Relaxed crystal structures

CaGd4O7 (P-1), relaxed in r2SCAN:
{"group": "P-1", "cell": {"a": 7.196, "b": 9.155, "c": 11.588, "alpha": 72.28, "beta": 80.93, "gamma": 89.94}, "sites": [["Ca", "2i", 0.1108, 0.3251, 0.0625], ["Ca", "2i", 0.2894, 0.068, 0.3404], ["Gd", "2i", 0.0195, 0.7168, 0.4281], ["Gd", "2i", 0.0924, 0.8681, 0.1245], ["Gd", "2i", 0.1875, 0.504, 0.7394], ["Gd", "2i", 0.2109, 0.9357, 0.6552], ["Gd", "2i", 0.3086, 0.4917, 0.2628], ["Gd", "2i", 0.3905, 0.6738, 0.9382], ["Gd", "2i", 0.4055, 0.1326, 0.8735], ["Gd", "2i", 0.4835, 0.2844, 0.571], ["O", "2i", 0.0268, 0.4744, 0.3858], ["O", "2i", 0.0496, 0.9735, 0.2837], ["O", "2i", 0.1075, 0.5863, 0.101], ["O", "2i", 0.1271, 0.1164, 0.9984], ["O", "2i", 0.1771, 0.7107, 0.8104], ["O", "2i", 0.194, 0.2641, 0.73], ["O", "2i", 0.2474, 0.8178, 0.5074], ["O", "2i", 0.2509, 0.1795, 0.4972], ["O", "2i", 0.3088, 0.7356, 0.2727], ["O", "2i", 0.3344, 0.2919, 0.1873], ["O", "2i", 0.3775, 0.8814, 0.9992], ["O", "2i", 0.4061, 0.4203, 0.9021], ["O", "2i", 0.4408, 0.0237, 0.7175], ["O", "2i", 0.4689, 0.5253, 0.6148]]}

CaGd4O7 (C2/m), relaxed in r2SCAN:
{"group": "C2/m", "cell": {"a": 22.817, "b": 3.608, "c": 9.143, "beta": 107.47}, "sites": [["Ca", "4i", 0.78, 0, 0.6696], ["Gd", "4i", 0.4191, 0, 0.9302], ["Gd", "4i", 0.9643, 0, 0.2874], ["Gd", "4i", 0.8103, 0, 0.1355], ["Gd", "4i", 0.622, 0, 0.4989], ["O", "4i", 0.943, 0, 0.5272], ["O", "4i", 0.8923, 0, 0.0246], ["O", "4i", 0.8026, 0, 0.4112], ["O", "4i", 0.7501, 0, 0.8833], ["O", "4i", 0.6545, 0, 0.2896], ["O", "4i", 0.6115, 0, 0.7379], ["O", "4i", 0.5025, 0, 0.1732]]}

Gd2MoO6 (C2/c), relaxed in r2SCAN:
{"group": "C2/c", "cell": {"a": 16.542, "b": 11.184, "c": 5.421, "beta": 108.26}, "sites": [["Gd", "4e", 0, 0.1096, 0.25], ["Gd", "4e", 0, 0.6349, 0.25], ["Gd", "8f", 0.1689, 0.1166, 0.881], ["Mo", "8f", 0.1544, 0.3588, 0.4396], ["O", "8f", 0.073, 0.2367, 0.5862], ["O", "8f", 0.0808, 0.4668, 0.4848], ["O", "8f", 0.092, 0.0175, 0.0796], ["O", "8f", 0.1063, 0.2795, 0.1385], ["O", "8f", 0.2276, 0.2971, 0.736], ["O", "8f", 0.2337, 0.4469, 0.3619]]}
